Relaxed surfaces of V2P2O9 (Pbcn)

Miller indices refer to the conventional cell with roughly a = 8.4 Å, b = 9.5 Å, c = 7.6 Å. A slab's termination, or an adsorbate's site, needn't be the most stable one. Unless it was free, the lattice is the bulk crystal's, which may come from another functional.

A (110) slab (72 O, 16 P and 16 V atoms), relaxed in r2SCAN+U with the first 30 atoms held:
104
Lattice="7.4463 0 0 0 12.6963 0 0 0 25.4344" pbc="T T F"
O 1.796 1.295 5.874
O 1.919 7.643 5.873
O 5.544 1.036 6.094
O 0.187 5.561 6.129
O 5.619 7.383 6.099
O 3.531 11.91 6.127
O 3.586 5.555 6.159
O 0.126 11.904 6.16
O 3.819 3.071 6.303
O 7.346 9.419 6.303
V 3.935 1.125 6.378
V 0.255 1.156 6.395
O 7.255 3.074 6.414
V 3.459 7.503 6.395
V 7.227 7.473 6.38
O 3.904 9.422 6.413
P 3.386 4.329 7.029
P 0.33 10.678 7.031
P 3.405 10.709 7.05
P 0.312 4.36 7.05
O 1.848 4.124 7.368
O 1.869 10.48 7.37
O 3.546 1.011 8.219
O 0.174 7.36 8.221
O 0.306 0.943 8.268
O 3.409 7.292 8.268
O 4.038 4.503 8.395
O 7.111 4.633 8.396
O 7.123 10.848 8.396
O 4.055 10.98 8.394
O 5.621 1.668 9.33
O 5.544 8.013 9.329
P 4.088 1.372 9.584
P 7.154 1.364 9.595
P 4.013 7.713 9.59
P 7.08 7.719 9.59
O 1.878 4.779 10.143
O 1.835 11.127 10.147
O 0.311 2.616 10.156
O 3.439 2.575 10.188
V 3.472 4.516 10.226
O 0.275 8.927 10.194
O 3.408 8.959 10.161
V 0.241 10.867 10.238
V 7.179 4.477 10.298
V 3.98 10.818 10.296
O 3.967 0.184 10.563
O 7.226 0.185 10.585
O 5.596 4.303 10.587
O 3.933 6.532 10.575
O 7.202 6.536 10.572
O 5.561 10.648 10.595
O 1.86 0.47 12.322
O 3.527 4.578 12.342
O 1.845 6.81 12.338
O 0.243 4.587 12.371
O 0.191 10.934 12.368
O 3.453 10.926 12.373
V 3.444 0.3 12.605
V 7.194 0.235 12.713
O 4.036 2.151 12.746
V 3.976 6.582 12.673
V 0.266 6.666 12.653
O 7.174 2.189 12.772
O 5.576 6.352 12.775
O 3.955 8.534 12.804
O 7.13 8.508 12.761
O 5.597 12.687 12.788
P 3.444 3.397 13.33
P 0.374 3.405 13.352
P 0.238 9.762 13.38
P 3.312 9.757 13.373
O 1.911 3.112 13.602
O 1.785 9.484 13.66
O 3.385 0.19 14.499
O 3.405 6.468 14.479
O 0.328 0.212 14.554
O 0.364 6.585 14.577
O 4.058 3.784 14.659
O 7.294 3.787 14.723
O 3.866 10.146 14.738
O 7.048 10.132 14.685
O 5.582 0.713 15.518
O 5.579 6.959 15.536
P 4.052 0.442 15.833
P 4.038 6.742 15.832
P 7.099 0.428 15.901
P 7.115 6.78 15.91
O 3.534 8.049 16.413
O 3.535 1.698 16.516
V 3.983 3.61 16.538
O 0.12 1.677 16.624
V 0.218 3.642 16.56
O 0.063 8.074 16.621
V 6.965 9.95 16.65
V 3.742 9.964 16.603
O 3.953 11.908 16.704
O 1.825 3.73 16.848
O 3.836 5.568 16.767
O 7.259 5.563 16.806
O 7.199 11.888 16.791
O 5.524 3.477 17.058
O 5.314 9.78 17.401
O 2.382 10.036 17.42

A (110) slab with O2H added as an adsorbate (1 H, 74 O, 16 P and 16 V atoms, net moment 1 μB), relaxed in r2SCAN+U with the first 30 atoms held:
107
Lattice="7.4463 0 0 0 12.6963 0 0 0 25.4344" pbc="T T F"
O 1.796 1.295 5.874
O 1.919 7.643 5.873
O 5.544 1.036 6.094
O 0.187 5.561 6.129
O 5.619 7.383 6.099
O 3.531 11.91 6.127
O 3.586 5.555 6.159
O 0.126 11.904 6.16
O 3.819 3.071 6.303
O 7.346 9.419 6.303
V 3.935 1.125 6.378
V 0.255 1.156 6.395
O 7.255 3.074 6.414
V 3.459 7.503 6.395
V 7.227 7.473 6.38
O 3.904 9.422 6.413
P 3.386 4.329 7.029
P 0.33 10.678 7.031
P 3.405 10.709 7.05
P 0.312 4.36 7.05
O 1.848 4.124 7.368
O 1.869 10.48 7.37
O 3.546 1.011 8.219
O 0.174 7.36 8.221
O 0.306 0.943 8.268
O 3.409 7.292 8.268
O 4.038 4.503 8.395
O 7.111 4.633 8.396
O 7.123 10.848 8.396
O 4.055 10.98 8.394
O 5.622 1.665 9.332
O 5.542 8.014 9.325
P 4.087 1.374 9.586
P 7.155 1.361 9.595
P 4.009 7.719 9.588
P 7.074 7.715 9.59
O 0.314 2.615 10.149
O 1.875 4.781 10.137
O 3.401 8.975 10.131
O 3.443 2.578 10.195
V 3.469 4.522 10.226
O 0.26 8.914 10.223
V 0.233 10.855 10.246
O 1.825 11.12 10.153
V 7.173 4.471 10.295
V 3.991 10.827 10.289
O 3.966 0.188 10.566
O 7.232 0.182 10.585
O 5.59 4.299 10.588
O 3.929 6.54 10.577
O 7.19 6.529 10.568
O 5.573 10.652 10.595
O 1.874 0.471 12.336
O 3.506 4.586 12.342
O 1.844 6.826 12.331
O 3.473 10.941 12.322
O 0.24 4.581 12.359
O 0.21 10.924 12.434
V 3.456 0.301 12.63
V 0.264 6.654 12.64
V 7.197 0.235 12.702
O 7.172 2.185 12.727
V 3.97 6.604 12.681
O 4.008 8.542 12.676
O 4.04 2.158 12.79
O 5.564 6.343 12.779
O 5.6 12.685 12.79
O 7.157 8.51 12.901
P 0.361 3.393 13.337
P 3.428 3.412 13.336
P 3.396 9.753 13.305
P 0.329 9.765 13.455
O 1.897 3.107 13.599
O 1.881 9.465 13.633
O 3.385 0.147 14.535
O 0.334 0.267 14.533
O 0.313 6.402 14.515
O 3.399 6.633 14.517
O 4.031 10.124 14.629
O 7.26 3.733 14.711
O 4.024 3.845 14.661
O 7.243 10.16 14.815
O 5.581 0.723 15.509
O 5.587 7.012 15.558
P 7.122 6.761 15.845
P 4.058 0.443 15.861
P 7.103 0.46 15.877
P 4.042 6.813 15.883
O 0.219 8.073 16.379
V 3.551 10.036 16.445
O 3.538 1.719 16.508
V 3.977 3.639 16.53
V 0.205 3.661 16.549
O 0.112 1.695 16.631
O 3.606 8.081 16.594
O 1.955 10.22 16.579
O 1.813 3.753 16.839
O 3.841 5.589 16.76
O 7.249 5.585 16.802
V 7.224 9.965 16.775
O 4.003 11.937 16.788
O 7.234 11.919 16.752
O 5.619 9.816 16.975
O 5.519 3.501 17.057
O 0.304 9.234 18.385
O 7.393 10.507 18.894
H 6.495 10.361 19.247

A (110) slab with O2H added as an adsorbate (1 H, 74 O, 16 P and 16 V atoms, net moment 1 μB), relaxed in r2SCAN+U with the first 30 atoms held:
107
Lattice="7.4463 0 0 0 12.6963 0 0 0 25.4344" pbc="T T F"
O 1.796 1.295 5.874
O 1.919 7.643 5.873
O 5.544 1.036 6.094
O 0.187 5.561 6.129
O 5.619 7.383 6.099
O 3.531 11.91 6.127
O 3.586 5.555 6.159
O 0.126 11.904 6.16
O 3.819 3.071 6.303
O 7.346 9.419 6.303
V 3.935 1.125 6.378
V 0.255 1.156 6.395
O 7.255 3.074 6.414
V 3.459 7.503 6.395
V 7.227 7.473 6.38
O 3.904 9.422 6.413
P 3.386 4.329 7.029
P 0.33 10.678 7.031
P 3.405 10.709 7.05
P 0.312 4.36 7.05
O 1.848 4.124 7.368
O 1.869 10.48 7.37
O 3.546 1.011 8.219
O 0.174 7.36 8.221
O 0.306 0.943 8.268
O 3.409 7.292 8.268
O 4.038 4.503 8.395
O 7.111 4.633 8.396
O 7.123 10.848 8.396
O 4.055 10.98 8.394
O 5.621 1.666 9.331
O 5.543 8.012 9.328
P 4.087 1.373 9.586
P 7.154 1.362 9.595
P 4.009 7.718 9.589
P 7.077 7.717 9.591
O 1.875 4.781 10.14
O 3.401 8.974 10.13
O 1.83 11.126 10.147
O 0.312 2.616 10.151
O 3.443 2.577 10.196
V 3.469 4.521 10.227
O 0.268 8.919 10.211
V 0.238 10.861 10.241
V 7.174 4.474 10.296
V 3.992 10.826 10.289
O 3.966 0.187 10.567
O 7.23 0.184 10.586
O 5.592 4.303 10.588
O 3.928 6.539 10.58
O 7.194 6.533 10.573
O 5.574 10.651 10.591
O 1.867 0.468 12.337
O 3.508 4.579 12.345
O 1.842 6.807 12.344
O 3.478 10.934 12.325
O 0.236 4.58 12.365
O 0.21 10.927 12.406
V 3.449 0.293 12.627
V 0.261 6.653 12.648
V 7.191 0.233 12.707
O 7.165 2.184 12.742
V 3.973 6.597 12.687
O 4.004 8.532 12.671
O 4.034 2.149 12.79
O 5.566 6.335 12.794
O 7.156 8.509 12.838
O 5.595 12.683 12.792
P 0.358 3.393 13.342
P 3.426 3.404 13.337
P 3.39 9.742 13.303
P 0.32 9.757 13.412
O 1.894 3.104 13.601
O 1.868 9.457 13.605
O 3.369 0.132 14.529
O 0.312 0.249 14.544
O 0.326 6.475 14.546
O 3.394 6.63 14.522
O 4.017 10.097 14.634
O 4.022 3.833 14.663
O 7.265 3.751 14.715
O 7.203 10.128 14.764
O 5.558 0.661 15.535
O 5.577 6.985 15.566
P 4.025 0.414 15.867
P 7.085 0.433 15.894
P 4.032 6.796 15.893
P 7.11 6.757 15.88
V 3.498 10.008 16.446
O 1.893 10.149 16.447
O 3.522 1.7 16.506
V 3.964 3.618 16.531
O 0.159 8.056 16.501
O 0.08 1.683 16.633
V 0.195 3.639 16.554
O 3.598 8.057 16.615
V 7.198 9.949 16.713
O 1.802 3.726 16.848
O 3.822 5.569 16.763
O 7.247 5.564 16.812
O 3.92 11.909 16.791
O 7.243 11.898 16.77
O 5.606 9.82 16.957
O 5.505 3.482 17.059
O 0.164 9.835 18.474
O 1.476 9.735 18.945
H 1.303 9.527 19.875

A (110) slab (72 O, 16 P and 16 V atoms), relaxed in r2SCAN+U with the first 30 atoms held:
104
Lattice="7.4463 0 0 0 12.6963 0 0 0 25.4344" pbc="T T F"
O 1.796 1.295 5.874
O 1.919 7.643 5.873
O 5.544 1.036 6.094
O 0.187 5.561 6.129
O 5.619 7.383 6.099
O 3.531 11.91 6.127
O 3.586 5.555 6.159
O 0.126 11.904 6.16
O 3.819 3.071 6.303
O 7.346 9.419 6.303
V 3.935 1.125 6.378
V 0.255 1.156 6.395
O 7.255 3.074 6.414
V 3.459 7.503 6.395
V 7.227 7.473 6.38
O 3.904 9.422 6.413
P 3.386 4.329 7.029
P 0.33 10.678 7.031
P 3.405 10.709 7.05
P 0.312 4.36 7.05
O 1.848 4.124 7.368
O 1.869 10.48 7.37
O 3.546 1.011 8.219
O 0.174 7.36 8.221
O 0.306 0.943 8.268
O 3.409 7.292 8.268
O 4.038 4.503 8.395
O 7.111 4.633 8.396
O 7.123 10.848 8.396
O 4.055 10.98 8.394
O 5.62 1.665 9.331
O 5.543 8.011 9.331
P 4.086 1.37 9.588
P 7.153 1.364 9.593
P 4.009 7.713 9.593
P 7.078 7.718 9.59
O 0.313 2.617 10.148
O 1.877 4.78 10.141
O 3.404 8.966 10.147
O 1.839 11.129 10.139
O 3.443 2.575 10.197
V 3.47 4.519 10.23
O 0.273 8.924 10.199
V 0.246 10.868 10.23
V 7.176 4.473 10.294
V 3.987 10.822 10.293
O 3.966 0.185 10.57
O 7.232 0.187 10.584
O 5.594 4.303 10.589
O 3.929 6.536 10.584
O 7.198 6.533 10.571
O 5.569 10.651 10.59
O 1.871 0.463 12.342
O 3.51 4.577 12.349
O 1.846 6.811 12.344
O 0.243 4.579 12.364
O 0.207 10.925 12.35
O 3.474 10.927 12.362
V 3.453 0.291 12.638
V 0.264 6.639 12.639
V 7.195 0.245 12.704
O 7.166 2.189 12.736
V 3.969 6.594 12.703
O 3.999 8.538 12.734
O 4.037 2.146 12.786
O 5.563 6.332 12.794
O 7.125 8.494 12.787
O 5.601 12.68 12.793
P 0.364 3.393 13.344
P 3.431 3.399 13.339
P 0.287 9.747 13.34
P 3.354 9.741 13.343
O 1.898 3.098 13.599
O 1.82 9.444 13.597
O 3.387 0.13 14.536
O 0.317 0.262 14.539
O 0.33 6.483 14.539
O 3.4 6.613 14.538
O 4.028 3.822 14.665
O 7.271 3.751 14.714
O 3.892 10.099 14.713
O 7.138 10.169 14.666
O 5.571 0.631 15.564
O 5.591 6.981 15.566
P 4.034 0.401 15.882
P 7.11 0.433 15.904
P 4.052 6.782 15.904
P 7.128 6.751 15.884
O 3.534 1.689 16.516
V 3.977 3.607 16.538
O 0.181 8.037 16.523
V 7.184 9.956 16.539
O 0.093 1.692 16.631
V 0.212 3.638 16.555
O 3.621 8.04 16.632
V 3.503 9.986 16.554
O 1.821 3.726 16.839
O 7.254 5.549 16.805
O 3.848 5.556 16.773
O 1.894 10.075 16.839
O 3.906 11.898 16.804
O 7.314 11.904 16.775
O 5.518 3.469 17.059
O 5.641 9.818 17.056
